Relaxed structures from a DFT study of an adatom of K on free-standing monolayer 1T-PtS2

They can include metastable forms and reference structures, such as a clean host or a free molecule. Learned potentials proposed many of the starting structures, and made any amorphous part.

A slab (KPt25S50, charge +1), relaxed in r2SCAN+rVV10:
76
Lattice="17.6178 0 0 -8.8089 15.2574 0 0 0 18" pbc="T T F"
S 1.763 1.017 6.48
S 5.276 1.01 6.478
S 8.81 1.012 6.466
S 12.344 1.01 6.477
S 15.858 1.017 6.479
S 0.001 4.068 6.481
S 3.513 4.064 6.477
S 7.043 4.066 6.462
S 10.578 4.066 6.462
S 14.107 4.064 6.477
S -1.757 7.121 6.476
S 1.759 7.121 6.475
S 5.282 7.123 6.466
S 8.81 7.127 6.462
S 12.338 7.123 6.466
S -3.521 10.175 6.476
S 0.001 10.172 6.478
S 3.523 10.175 6.476
S 7.047 10.185 6.477
S 10.573 10.186 6.478
S -5.286 13.224 6.483
S -1.763 13.221 6.476
S 1.764 13.221 6.476
S 5.287 13.224 6.482
S 8.81 13.224 6.48
Pt 0.001 0 7.722
Pt 3.531 0.004 7.73
Pt 7.05 0.001 7.716
Pt 10.57 0.001 7.716
Pt 14.089 0.004 7.729
Pt 1.769 3.056 7.729
Pt 5.289 3.053 7.714
Pt 8.81 3.052 7.705
Pt 12.331 3.053 7.714
Pt 15.851 3.056 7.729
Pt -3.524 6.104 7.716
Pt 0.001 6.105 7.724
Pt 3.526 6.104 7.716
Pt 7.049 6.103 7.705
Pt 10.571 6.103 7.705
Pt -5.284 9.153 7.716
Pt -1.761 9.155 7.721
Pt 1.763 9.155 7.721
Pt 5.286 9.153 7.716
Pt 8.81 9.152 7.715
Pt -3.521 12.205 7.725
Pt 0.001 12.206 7.721
Pt 3.523 12.205 7.724
Pt 7.048 12.199 7.729
Pt 10.572 12.199 7.731
S 8.81 5.086 8.949
S 0.001 2.036 8.976
S 3.531 2.039 8.974
S 7.052 2.04 8.956
S 10.568 2.039 8.956
S 14.089 2.038 8.974
S -1.765 5.09 8.97
S 1.767 5.09 8.97
S 5.292 5.087 8.956
S 12.327 5.087 8.956
S -3.527 8.135 8.961
S 0.001 8.138 8.967
S 3.529 8.135 8.961
S 7.05 8.132 8.956
S 10.569 8.132 8.956
S -5.283 11.183 8.971
S -1.76 11.189 8.968
S 1.762 11.189 8.967
S 5.285 11.184 8.97
S 8.81 11.182 8.974
S -7.045 14.24 8.978
S -3.517 14.243 8.971
S 0.001 14.245 8.961
S 3.519 14.242 8.97
S 7.047 14.24 8.976
K 17.599 0.002 11.538

A slab (KPt25S50, charge +1), relaxed in r2SCAN+rVV10:
76
Lattice="17.6178 0 0 -8.8089 15.2574 0 0 0 18" pbc="T T F"
S 1.76 1.015 6.473
S 5.283 1.012 6.464
S 8.813 1.013 6.463
S 12.336 1.015 6.471
S 15.857 1.017 6.465
S -0.002 4.068 6.472
S 3.511 4.061 6.467
S 7.048 4.066 6.452
S 10.585 4.062 6.465
S 14.099 4.068 6.472
S -1.761 7.12 6.47
S 1.756 7.121 6.463
S 5.283 7.122 6.452
S 8.813 7.122 6.452
S 12.339 7.12 6.463
S -3.521 10.173 6.468
S -0.001 10.173 6.468
S 3.522 10.178 6.463
S 7.048 10.188 6.466
S 10.575 10.178 6.464
S -5.285 13.224 6.47
S -1.761 13.222 6.468
S 1.763 13.224 6.47
S 5.286 13.227 6.472
S 8.81 13.228 6.473
Pt 3.528 0.001 7.715
Pt 7.048 0 7.709
Pt 10.568 0.001 7.714
Pt -1.761 3.056 7.715
Pt 1.771 3.057 7.72
Pt 5.288 3.053 7.701
Pt 8.808 3.053 7.701
Pt 12.325 3.057 7.718
Pt -3.525 6.106 7.714
Pt 0.003 6.106 7.714
Pt 3.526 6.104 7.701
Pt 7.048 6.103 7.694
Pt 10.57 6.104 7.701
Pt -5.284 9.155 7.709
Pt -1.761 9.156 7.713
Pt 1.763 9.155 7.708
Pt 5.286 9.153 7.701
Pt 8.81 9.153 7.701
Pt -7.045 12.204 7.715
Pt -3.522 12.206 7.713
Pt 0 12.206 7.713
Pt 3.523 12.204 7.714
Pt 7.048 12.197 7.719
Pt -8.804 15.256 7.716
Pt 5.282 15.256 7.715
S 7.048 2.041 8.946
S 5.29 5.089 8.943
S 8.806 5.088 8.943
S 3.53 8.135 8.945
S 7.048 8.134 8.942
S 10.567 8.135 8.946
S 0 2.035 8.965
S 3.533 2.038 8.959
S 10.564 2.038 8.958
S 14.096 2.034 8.964
S -1.761 5.088 8.962
S 1.77 5.092 8.958
S 12.326 5.091 8.958
S -3.525 8.138 8.956
S 0.004 8.138 8.956
S -5.285 11.186 8.957
S -1.761 11.189 8.957
S 1.763 11.187 8.956
S 5.284 11.181 8.958
S 8.811 11.18 8.958
S -7.044 14.24 8.963
S -3.521 14.243 8.957
S -0.001 14.243 8.957
S 3.523 14.24 8.963
S 7.047 14.242 8.964
K 15.875 1.014 11.548

A slab (KPt25S50, net moment 1 μB), relaxed in r2SCAN+rVV10:
76
Lattice="17.6178 0 0 -8.8089 15.2574 0 0 0 18" pbc="T T F"
S 15.739 1.086 6.546
S 5.28 1.014 6.642
S 8.809 1.027 6.621
S 12.329 1.022 6.621
S 0 4.069 6.627
S 3.521 4.063 6.641
S 7.038 4.07 6.637
S 10.565 4.073 6.624
S 14.089 4.071 6.62
S -1.763 7.123 6.638
S 1.764 7.119 6.634
S 5.284 7.122 6.634
S 8.804 7.13 6.637
S 12.324 7.117 6.621
S -3.52 10.171 6.65
S 0.003 10.171 6.639
S 3.526 10.172 6.634
S 7.052 10.179 6.642
S 10.571 10.18 6.644
S -1.759 13.222 6.649
S 1.76 13.224 6.637
S 5.287 13.224 6.628
S 1.78 0.998 6.652
S -5.276 13.218 6.66
S 8.835 13.216 6.652
Pt 0.003 -0.001 7.862
Pt 7.058 0 7.885
Pt 10.562 0.002 7.876
Pt 14.079 0.013 7.862
Pt 1.766 3.051 7.879
Pt 5.287 3.051 7.887
Pt 8.806 3.055 7.874
Pt 12.323 3.058 7.866
Pt 15.838 3.06 7.862
Pt -3.529 6.112 7.876
Pt -0.001 6.102 7.877
Pt 3.524 6.102 7.88
Pt 7.045 6.105 7.88
Pt 10.567 6.106 7.874
Pt -5.279 9.146 7.886
Pt -1.757 9.153 7.888
Pt 1.765 9.154 7.881
Pt 5.287 9.156 7.881
Pt 8.811 9.155 7.888
Pt -7.035 12.197 7.905
Pt -3.515 12.202 7.901
Pt 0.004 12.204 7.888
Pt 3.525 12.209 7.878
Pt 7.051 12.204 7.88
Pt -5.27 15.254 7.904
S -0.021 2.044 9.093
S 3.521 2.036 9.136
S 7.053 2.036 9.126
S 10.566 2.038 9.114
S 14.085 2.041 9.109
S -1.762 5.089 9.126
S 1.76 5.088 9.125
S 5.286 5.088 9.129
S 8.807 5.088 9.125
S 12.328 5.09 9.114
S -3.517 8.141 9.139
S 0.006 8.133 9.127
S 3.528 8.136 9.125
S 7.046 8.137 9.129
S 10.573 8.133 9.126
S -5.272 11.178 9.149
S -1.751 11.184 9.14
S 1.769 11.187 9.127
S 5.283 11.19 9.125
S 8.808 11.191 9.138
S -3.507 14.236 9.148
S 0.001 14.235 9.138
S 3.521 14.241 9.126
S 7.032 14.257 9.091
S -6.907 14.161 9.229
K -8.772 15.237 11.454

A slab (KPt25S50, net moment 1 μB), relaxed in r2SCAN+rVV10:
76
Lattice="17.6178 0 0 -8.8089 15.2574 0 0 0 18" pbc="T T F"
S 5.282 1.011 6.542
S 8.815 1.011 6.543
S 15.857 1.018 6.545
S 3.547 4.084 6.511
S 7.048 4.07 6.521
S 10.539 4.088 6.505
S 1.754 7.121 6.544
S 5.286 7.121 6.522
S 8.81 7.12 6.521
S 12.342 7.119 6.543
S 7.047 10.146 6.512
S -3.519 10.172 6.549
S 3.52 10.179 6.544
S 10.575 10.179 6.542
S -5.283 13.222 6.548
S -1.76 13.22 6.549
S 1.76 1.015 6.552
S 12.339 1.014 6.555
S -0.005 4.068 6.552
S 14.102 4.066 6.556
S -1.76 7.121 6.552
S -0.001 10.173 6.551
S 1.763 13.222 6.551
S 5.285 13.229 6.551
S 8.811 13.228 6.552
Pt 0.004 -0.001 7.794
Pt 3.527 0.001 7.794
Pt 7.049 0.002 7.788
Pt 10.57 0.002 7.796
Pt 14.093 -0.001 7.796
Pt -1.761 3.054 7.796
Pt 1.783 3.062 7.788
Pt 5.283 3.053 7.775
Pt 8.812 3.053 7.775
Pt 12.314 3.063 7.788
Pt -3.525 6.104 7.797
Pt 0.004 6.104 7.797
Pt 3.525 6.102 7.776
Pt 7.048 6.103 7.767
Pt 10.571 6.101 7.775
Pt -5.285 9.154 7.788
Pt -1.761 9.154 7.797
Pt 1.764 9.154 7.791
Pt 5.288 9.155 7.776
Pt 8.808 9.157 7.775
Pt -7.045 12.203 7.794
Pt -3.522 12.206 7.795
Pt 0.001 12.206 7.797
Pt 3.525 12.204 7.796
Pt 7.049 12.183 7.787
S 3.535 2.037 9.036
S 7.048 2.04 9.026
S 10.56 2.04 9.034
S -1.76 5.085 9.044
S 1.773 5.091 9.034
S 5.288 5.086 9.013
S 8.808 5.087 9.012
S 12.323 5.093 9.034
S -3.526 8.139 9.04
S 0.004 8.138 9.041
S 3.53 8.134 9.029
S 7.049 8.136 9.013
S 10.567 8.135 9.027
S -5.285 11.186 9.038
S -1.761 11.189 9.043
S 1.764 11.186 9.04
S 5.288 11.178 9.034
S 8.813 11.179 9.036
S -7.046 14.241 9.041
S -3.52 14.243 9.037
S -0.002 14.243 9.039
S 3.526 14.241 9.043
S -0.021 2.022 9.055
S 14.13 2.014 9.064
S 7.048 14.264 9.053
K 15.877 1.003 11.495

A slab (KPt25S50, net moment 1 μB), relaxed in r2SCAN+rVV10:
76
Lattice="17.6178 0 0 -8.8089 15.2574 0 0 0 18" pbc="T T F"
S 7.069 4.08 6.538
S 10.544 4.085 6.534
S 8.811 7.098 6.538
S 1.767 1.02 6.569
S 5.284 1.01 6.557
S 8.81 1.014 6.554
S 12.336 1.01 6.559
S 15.852 1.02 6.569
S 0 4.069 6.568
S 3.522 4.075 6.55
S 14.102 4.071 6.558
S -1.756 7.122 6.566
S 1.757 7.122 6.565
S 5.284 7.122 6.551
S 12.336 7.122 6.554
S -3.519 10.175 6.566
S 0.001 10.172 6.569
S 3.52 10.176 6.565
S 7.042 10.171 6.55
S 10.577 10.177 6.556
S -5.283 13.222 6.566
S -1.761 13.218 6.566
S 1.763 13.218 6.566
S 5.286 13.224 6.567
S 8.81 13.219 6.57
Pt 0 0.001 7.805
Pt 3.538 0.01 7.813
Pt 7.05 0.001 7.803
Pt 10.57 0.001 7.804
Pt 14.081 0.011 7.814
Pt 5.28 3.049 7.797
Pt 12.337 3.05 7.799
Pt 1.782 3.059 7.811
Pt 8.811 3.053 7.794
Pt 15.839 3.059 7.814
Pt -3.524 6.104 7.804
Pt 0.001 6.103 7.815
Pt 3.526 6.104 7.802
Pt 7.049 6.102 7.792
Pt 10.571 6.101 7.794
Pt -5.285 9.153 7.803
Pt -1.761 9.154 7.813
Pt 1.763 9.155 7.812
Pt 5.286 9.154 7.802
Pt 8.809 9.161 7.797
Pt -3.522 12.206 7.815
Pt 0.001 12.206 7.813
Pt 3.524 12.206 7.815
Pt 7.051 12.186 7.811
Pt 10.57 12.189 7.813
S 7.051 2.039 9.04
S 10.568 2.039 9.04
S 5.29 5.085 9.037
S 8.81 5.086 9.036
S 12.328 5.087 9.04
S 7.051 8.134 9.037
S 10.569 8.133 9.04
S -0.003 2.038 9.058
S 3.513 2.026 9.076
S 14.113 2.024 9.082
S -1.767 5.089 9.058
S 1.77 5.09 9.057
S -3.527 8.136 9.052
S 0.001 8.137 9.059
S 3.528 8.135 9.051
S -5.284 11.182 9.057
S -1.761 11.189 9.06
S 1.763 11.189 9.059
S 5.286 11.181 9.057
S 8.811 11.201 9.075
S -7.043 14.24 9.057
S -3.516 14.244 9.057
S 0 14.245 9.052
S 3.519 14.244 9.058
S 7.043 14.244 9.058
K 17.61 0.008 11.466

A slab (KPt25S50, charge +1), relaxed in HSE06:
76
Lattice="17.6268 0 0 -8.8134 15.2653 0 0 0 18" pbc="T T F"
S 1.763 1.018 6.474
S 5.277 1.009 6.474
S 8.813 1.011 6.462
S 12.35 1.009 6.474
S 15.864 1.018 6.474
S 0 4.07 6.48
S 3.512 4.066 6.474
S 7.045 4.067 6.456
S 10.582 4.067 6.456
S 14.115 4.066 6.474
S -1.759 7.124 6.475
S 1.759 7.124 6.475
S 5.282 7.127 6.462
S 8.813 7.131 6.456
S 12.344 7.127 6.462
S -3.523 10.18 6.475
S 0 10.177 6.478
S 3.523 10.18 6.475
S 7.049 10.191 6.474
S 10.578 10.191 6.474
S -5.289 13.231 6.48
S -1.764 13.226 6.475
S 1.764 13.226 6.475
S 5.289 13.231 6.48
S 8.813 13.229 6.474
Pt 0 0 7.694
Pt 3.531 0.004 7.707
Pt 7.052 0 7.693
Pt 10.575 0 7.693
Pt 14.096 0.003 7.707
Pt 1.769 3.057 7.707
Pt 5.291 3.055 7.69
Pt 8.813 3.054 7.679
Pt 12.336 3.055 7.689
Pt 15.858 3.057 7.706
Pt -3.526 6.107 7.693
Pt 0 6.108 7.703
Pt 3.526 6.107 7.693
Pt 7.051 6.106 7.679
Pt 10.576 6.106 7.679
Pt -5.287 9.158 7.693
Pt -1.762 9.159 7.7
Pt 1.762 9.159 7.7
Pt 5.288 9.158 7.693
Pt 8.813 9.157 7.689
Pt -3.524 12.212 7.703
Pt 0 12.212 7.701
Pt 3.524 12.211 7.703
Pt 7.051 12.206 7.707
Pt 10.576 12.206 7.707
S 0 2.032 8.932
S 3.533 2.04 8.929
S 7.055 2.041 8.91
S 10.572 2.041 8.91
S 14.095 2.04 8.929
S -1.767 5.091 8.927
S 1.767 5.091 8.927
S 5.295 5.089 8.91
S 8.813 5.089 8.901
S 12.332 5.089 8.91
S -3.53 8.139 8.918
S 0 8.141 8.926
S 3.531 8.139 8.918
S 7.054 8.135 8.91
S 10.573 8.135 8.91
S -5.288 11.189 8.927
S -1.763 11.195 8.926
S 1.763 11.195 8.926
S 5.288 11.189 8.927
S 8.813 11.186 8.929
S -7.054 14.249 8.932
S 7.054 14.249 8.932
S -3.521 14.25 8.927
S 0 14.254 8.918
S 3.521 14.25 8.927
K 0 0.001 11.544

A slab (KPt25S50, charge +1), relaxed in HSE06:
76
Lattice="17.6268 0 0 -8.8134 15.2653 0 0 0 18" pbc="T T F"
S 1.76 1.016 6.473
S 5.285 1.012 6.464
S 8.817 1.011 6.464
S 12.343 1.015 6.473
S 15.865 1.018 6.465
S -0.002 4.069 6.473
S 3.51 4.061 6.467
S 7.051 4.067 6.451
S 10.592 4.062 6.466
S 14.106 4.069 6.473
S -1.762 7.123 6.472
S 1.756 7.124 6.464
S 5.285 7.126 6.451
S 8.817 7.126 6.45
S 12.347 7.124 6.464
S -3.523 10.178 6.47
S -0.001 10.178 6.47
S 3.522 10.183 6.464
S 7.051 10.195 6.466
S 10.58 10.183 6.464
S -5.288 13.23 6.472
S -1.762 13.228 6.47
S 1.764 13.23 6.472
S 5.289 13.234 6.473
S 8.814 13.234 6.473
Pt 3.529 0 7.696
Pt 7.051 0 7.69
Pt 10.574 0 7.696
Pt -1.762 3.057 7.696
Pt 1.77 3.057 7.703
Pt 5.29 3.054 7.681
Pt 8.813 3.054 7.68
Pt 12.333 3.057 7.701
Pt -3.526 6.109 7.696
Pt 0.002 6.108 7.696
Pt 3.527 6.107 7.681
Pt 7.051 6.106 7.672
Pt 10.576 6.107 7.68
Pt -5.287 9.159 7.69
Pt -1.762 9.16 7.695
Pt 1.763 9.159 7.69
Pt 5.288 9.158 7.68
Pt 8.814 9.158 7.68
Pt -7.049 12.21 7.696
Pt -3.524 12.212 7.695
Pt 0 12.212 7.695
Pt 3.525 12.21 7.696
Pt 7.051 12.204 7.702
Pt -8.809 15.263 7.696
Pt 5.285 15.263 7.696
S -0.003 2.033 8.928
S 3.535 2.039 8.919
S 7.051 2.043 8.904
S 10.568 2.039 8.918
S 14.106 2.033 8.926
S -1.762 5.089 8.924
S 1.771 5.094 8.919
S 5.293 5.091 8.901
S 8.81 5.091 8.901
S 12.332 5.094 8.918
S -3.528 8.142 8.917
S 0.004 8.142 8.918
S 3.532 8.138 8.905
S 7.051 8.137 8.901
S 10.57 8.138 8.904
S -5.289 11.192 8.918
S -1.762 11.195 8.919
S 1.765 11.192 8.918
S 5.288 11.185 8.918
S 8.815 11.185 8.918
S -7.049 14.247 8.923
S 3.525 14.247 8.924
S -3.523 14.25 8.918
S -0.001 14.25 8.918
S 7.051 14.252 8.927
K 15.855 1.019 11.55

A slab (KPt25S50, net moment 1 μB), relaxed in HSE06:
76
Lattice="17.6268 0 0 -8.8134 15.2653 0 0 0 18" pbc="T T F"
S 7.022 4.081 6.549
S 10.432 4.154 6.466
S 8.79 7.144 6.549
S 1.762 1.017 6.592
S 5.283 1.018 6.575
S 8.821 1.014 6.574
S 12.375 1.009 6.631
S 15.87 1.014 6.619
S 14.127 4.044 6.631
S -0.005 4.076 6.602
S 3.51 4.08 6.576
S -1.756 7.12 6.604
S 1.748 7.13 6.601
S 5.265 7.137 6.57
S 12.346 7.119 6.574
S -3.517 10.174 6.583
S 0.001 10.177 6.602
S 3.513 10.187 6.601
S 7.036 10.186 6.577
S 10.574 10.181 6.575
S -5.285 13.228 6.579
S -1.755 13.224 6.583
S 1.77 13.227 6.604
S 5.281 13.232 6.603
S 8.814 13.231 6.592
Pt 3.533 -0.001 7.808
Pt 7.053 0.003 7.797
Pt 10.577 0.011 7.819
Pt 1.779 3.058 7.82
Pt 5.282 3.057 7.794
Pt 8.794 3.068 7.77
Pt 12.32 3.064 7.801
Pt -0.003 6.107 7.834
Pt 3.52 6.111 7.809
Pt 7.038 6.113 7.779
Pt 10.554 6.115 7.77
Pt 14.093 6.1 7.818
Pt -1.765 9.158 7.822
Pt 1.758 9.162 7.829
Pt 5.281 9.161 7.809
Pt 8.807 9.163 7.795
Pt 12.337 9.156 7.797
Pt -7.045 12.206 7.808
Pt -3.522 12.211 7.806
Pt 0 12.216 7.822
Pt 3.524 12.215 7.835
Pt 7.055 12.196 7.82
Pt -8.799 15.257 7.827
Pt -1.749 3.046 7.854
Pt 5.302 15.257 7.855
S 3.536 2.029 9.041
S 7.043 2.037 9.019
S 10.546 2.069 8.999
S 1.772 5.086 9.048
S 5.289 5.089 9.018
S 8.798 5.098 8.99
S 12.295 5.098 8.999
S -3.539 8.144 9.034
S 3.528 8.14 9.043
S 7.05 8.14 9.018
S 10.571 8.147 9.019
S -5.286 11.19 9.027
S -1.769 11.198 9.041
S 5.295 11.188 9.048
S 8.824 11.189 9.041
S -7.034 14.238 9.044
S -3.52 14.248 9.027
S -0.009 14.258 9.034
S 0.034 2.026 9.058
S -1.77 5.089 9.06
S -0.005 8.144 9.055
S 1.758 11.198 9.056
S 7.077 14.223 9.059
S 3.521 14.254 9.06
S 14.247 1.952 9.173
K 16.019 0.929 11.534

A slab (KPt25S50, charge -1), relaxed in r2SCAN+rVV10:
76
Lattice="17.6178 0 0 -8.8089 15.2574 0 0 0 18" pbc="T T F"
S 15.485 1.233 6.542
S 8.799 1.041 6.833
S 12.277 1.038 6.784
S 0.01 4.063 6.81
S 10.529 4.094 6.83
S 14.05 4.108 6.785
S -1.77 7.125 6.837
S 1.775 7.114 6.836
S 12.308 7.118 6.834
S 0.008 10.168 6.845
S 3.537 10.165 6.835
S 1.754 13.229 6.837
S 5.297 13.219 6.809
S 1.806 0.939 6.948
S 5.271 1.013 6.898
S 3.531 4.05 6.88
S 7.023 4.072 6.879
S 5.289 7.119 6.865
S 8.795 7.141 6.88
S -3.519 10.175 6.892
S 7.068 10.176 6.879
S 10.568 10.188 6.898
S -1.761 13.219 6.892
S 8.9 13.226 6.948
S -5.254 13.206 6.965
Pt 14.05 0.034 7.997
Pt 12.303 3.069 8.038
Pt 15.805 3.074 7.997
Pt 10.553 0.006 8.078
Pt 17.611 0.005 8.063
Pt 1.757 3.033 8.096
Pt 5.28 3.046 8.141
Pt 8.795 3.059 8.101
Pt 0 6.094 8.067
Pt 3.522 6.098 8.102
Pt 7.04 6.108 8.122
Pt 10.558 6.113 8.101
Pt 14.081 6.117 8.078
Pt -5.271 9.142 8.124
Pt -1.747 9.146 8.104
Pt 1.772 9.15 8.084
Pt 5.29 9.16 8.102
Pt 8.812 9.164 8.141
Pt 0.016 12.199 8.104
Pt 3.532 12.212 8.066
Pt 7.062 12.221 8.096
Pt -1.743 15.253 8.124
Pt -6.997 12.183 8.215
Pt -3.492 12.189 8.173
Pt -5.24 15.228 8.215
S -0.079 2.034 9.224
S 14.068 2.05 9.246
S 7.009 14.31 9.224
S 10.569 2.038 9.314
S -1.76 5.085 9.315
S 1.746 5.087 9.328
S 12.329 5.087 9.314
S 0.017 8.121 9.328
S 3.524 8.138 9.339
S 1.785 11.184 9.328
S 5.277 11.204 9.327
S 3.526 14.241 9.315
S 3.508 2.04 9.394
S 7.058 2.029 9.368
S 5.277 5.094 9.371
S 8.804 5.09 9.363
S -3.5 8.139 9.366
S 7.037 8.142 9.371
S 10.582 8.132 9.369
S -5.23 11.139 9.428
S -1.712 11.161 9.378
S 8.797 11.201 9.394
S -3.452 14.219 9.428
S 0.011 14.221 9.366
S -6.612 13.99 9.698
K -8.712 15.203 11.458

A slab (KPt25S50, charge -1), relaxed in HSE06:
76
Lattice="17.6268 0 0 -8.8134 15.2653 0 0 0 18" pbc="T T F"
S 15.42 1.273 6.547
S 12.263 1.04 6.834
S 14.043 4.125 6.831
S 8.8 1.041 6.895
S 0.01 4.065 6.855
S 3.536 4.051 6.937
S 7.024 4.075 6.939
S 10.522 4.101 6.883
S -1.773 7.129 6.885
S 1.779 7.116 6.884
S 5.293 7.122 6.922
S 8.796 7.146 6.938
S 12.311 7.125 6.891
S -3.521 10.182 6.948
S 0.008 10.173 6.896
S 3.54 10.168 6.886
S 7.072 10.18 6.937
S -1.764 13.225 6.95
S 1.754 13.237 6.889
S 5.298 13.224 6.858
S 1.824 0.931 7.013
S 5.276 1.016 6.96
S 10.571 10.189 6.957
S -5.254 13.211 7.041
S 8.918 13.219 7.013
Pt 14.043 0.042 8.013
Pt 15.798 3.083 8.011
Pt -0.002 0.001 8.087
Pt 10.559 0.007 8.113
Pt 1.756 3.03 8.128
Pt 8.797 3.062 8.139
Pt 12.301 3.075 8.064
Pt -0.001 6.097 8.093
Pt 3.523 6.1 8.136
Pt 10.56 6.117 8.138
Pt 14.087 6.118 8.109
Pt -1.747 9.149 8.135
Pt 1.773 9.153 8.113
Pt 5.292 9.165 8.137
Pt 0.017 12.204 8.138
Pt 3.533 12.218 8.096
Pt 7.067 12.23 8.129
Pt 5.281 3.048 8.183
Pt 7.041 6.112 8.161
Pt -5.274 9.147 8.16
Pt 8.814 9.169 8.182
Pt -3.489 12.192 8.217
Pt -1.745 15.26 8.163
Pt -6.99 12.182 8.27
Pt -5.231 15.229 8.271
S -0.094 2.033 9.214
S 14.068 2.055 9.24
S 7.006 14.33 9.216
S 10.575 2.041 9.329
S -1.76 5.095 9.324
S 1.742 5.09 9.336
S 12.333 5.088 9.326
S 0.018 8.124 9.336
S 1.787 11.187 9.338
S 5.277 11.212 9.338
S 3.522 14.242 9.328
S 3.508 2.044 9.415
S 7.061 2.029 9.389
S 5.276 5.098 9.389
S 8.807 5.093 9.38
S -3.501 8.141 9.376
S 3.523 8.143 9.351
S 7.037 8.147 9.389
S 10.587 8.136 9.387
S -5.223 11.128 9.449
S -1.706 11.161 9.394
S 8.799 11.206 9.414
S 0.013 14.228 9.379
S -3.436 14.225 9.451
S -6.556 13.961 9.762
K -8.698 15.202 11.453

A slab (KPt25S50, charge -2, net moment 1 μB), relaxed in r2SCAN+rVV10:
76
Lattice="17.6178 0 0 -8.8089 15.2574 0 0 0 18" pbc="T T F"
S 15.724 1.094 6.625
S 10.488 4.118 6.644
S 1.781 1 6.747
S 5.277 1.008 6.71
S 8.807 1.03 6.693
S 12.323 1.026 6.7
S -0.002 4.066 6.702
S 3.548 4.085 6.681
S 7.073 4.091 6.686
S 14.083 4.073 6.7
S -1.765 7.127 6.711
S 1.756 7.121 6.707
S 5.285 7.121 6.696
S 8.804 7.088 6.686
S 12.321 7.117 6.693
S 7.046 10.144 6.681
S -3.52 10.175 6.725
S -0.002 10.174 6.712
S 3.521 10.178 6.707
S 10.575 10.185 6.71
S -5.275 13.218 6.733
S -1.762 13.22 6.725
S 1.755 13.224 6.71
S 5.287 13.227 6.702
S 8.834 13.217 6.747
Pt -0.001 0.002 7.948
Pt 14.068 0.024 7.941
Pt 8.81 3.059 7.943
Pt 12.32 3.059 7.94
Pt 15.824 3.063 7.941
Pt 3.518 6.099 7.948
Pt 7.044 6.106 7.944
Pt 10.566 6.1 7.943
Pt 5.287 9.163 7.948
Pt 3.544 0.003 7.986
Pt 7.056 0.004 7.957
Pt 10.558 0.006 7.951
Pt 5.264 3.044 7.955
Pt 1.786 3.06 7.953
Pt -0.003 6.1 7.954
Pt 14.084 6.112 7.951
Pt 12.334 9.146 7.957
Pt -1.76 9.153 7.964
Pt 1.764 9.154 7.954
Pt 8.806 9.178 7.955
Pt -7.039 12.189 7.986
Pt -3.519 12.205 7.981
Pt 0.003 12.206 7.964
Pt 3.525 12.212 7.954
Pt 7.052 12.182 7.953
S -0.058 2.043 9.177
S 3.492 2.019 9.246
S 7.048 2.039 9.194
S 10.562 2.04 9.185
S 14.154 2.001 9.247
S -1.766 5.091 9.202
S 1.758 5.094 9.202
S 5.28 5.088 9.185
S 8.806 5.088 9.189
S 12.324 5.092 9.185
S -3.519 8.144 9.215
S 0.005 8.136 9.204
S 3.525 8.138 9.2
S 7.044 8.143 9.185
S 10.568 8.135 9.194
S -5.273 11.173 9.226
S -1.751 11.184 9.22
S 1.766 11.187 9.204
S 5.277 11.189 9.202
S 8.807 11.225 9.246
S -3.503 14.239 9.226
S -0.003 14.234 9.215
S 3.518 14.243 9.202
S 7.012 14.287 9.177
S -6.896 14.154 9.316
K -8.798 15.252 11.375

A slab (KPt25S50, charge +1), relaxed in HSE06:
76
Lattice="17.6268 0 0 -8.8134 15.2653 0 0 0 18" pbc="T T F"
S 1.766 1.017 6.475
S 5.279 1.009 6.477
S 8.814 1.011 6.465
S 12.35 1.009 6.474
S 15.866 1.017 6.472
S 0.002 4.07 6.479
S 3.515 4.065 6.476
S 7.046 4.067 6.459
S 10.583 4.067 6.458
S 14.115 4.066 6.474
S -1.758 7.125 6.476
S 1.76 7.124 6.476
S 5.284 7.126 6.465
S 8.815 7.13 6.459
S 12.345 7.127 6.465
S -3.522 10.18 6.478
S 0.001 10.177 6.48
S 3.524 10.179 6.477
S 7.05 10.189 6.476
S 10.579 10.19 6.477
S -5.287 13.23 6.483
S -1.763 13.226 6.478
S 1.765 13.226 6.476
S 5.29 13.229 6.479
S 8.816 13.228 6.475
Pt 0.001 0 7.694
Pt 3.533 0.003 7.709
Pt 7.053 0 7.696
Pt 10.576 0 7.695
Pt 14.097 0.003 7.705
Pt 1.77 3.056 7.707
Pt 5.292 3.054 7.692
Pt 8.815 3.053 7.682
Pt 12.337 3.054 7.69
Pt 15.859 3.056 7.705
Pt -3.525 6.107 7.695
Pt 0.001 6.107 7.704
Pt 3.527 6.107 7.695
Pt 7.052 6.105 7.682
Pt 10.577 6.105 7.682
Pt -5.286 9.157 7.696
Pt -1.761 9.159 7.703
Pt 1.764 9.159 7.702
Pt 5.289 9.157 7.695
Pt 8.815 9.156 7.692
Pt -3.523 12.211 7.706
Pt 0.001 12.212 7.703
Pt 3.525 12.211 7.704
Pt 7.052 12.205 7.707
Pt 10.577 12.205 7.709
S 0 2.032 8.93
S 3.533 2.039 8.93
S 7.056 2.041 8.913
S 10.574 2.041 8.912
S 14.097 2.039 8.927
S -1.766 5.09 8.927
S 1.768 5.09 8.928
S 5.296 5.089 8.913
S 8.815 5.088 8.905
S 12.333 5.088 8.912
S -3.529 8.138 8.92
S 0.001 8.141 8.928
S 3.532 8.138 8.92
S 7.055 8.135 8.913
S 10.574 8.135 8.913
S -5.287 11.189 8.93
S -1.761 11.194 8.929
S 1.765 11.194 8.928
S 5.289 11.189 8.928
S 8.814 11.187 8.93
S -7.053 14.249 8.933
S 7.054 14.249 8.93
S -3.519 14.25 8.93
S 0.002 14.253 8.92
S 3.523 14.25 8.927
K 17.623 0.004 11.542
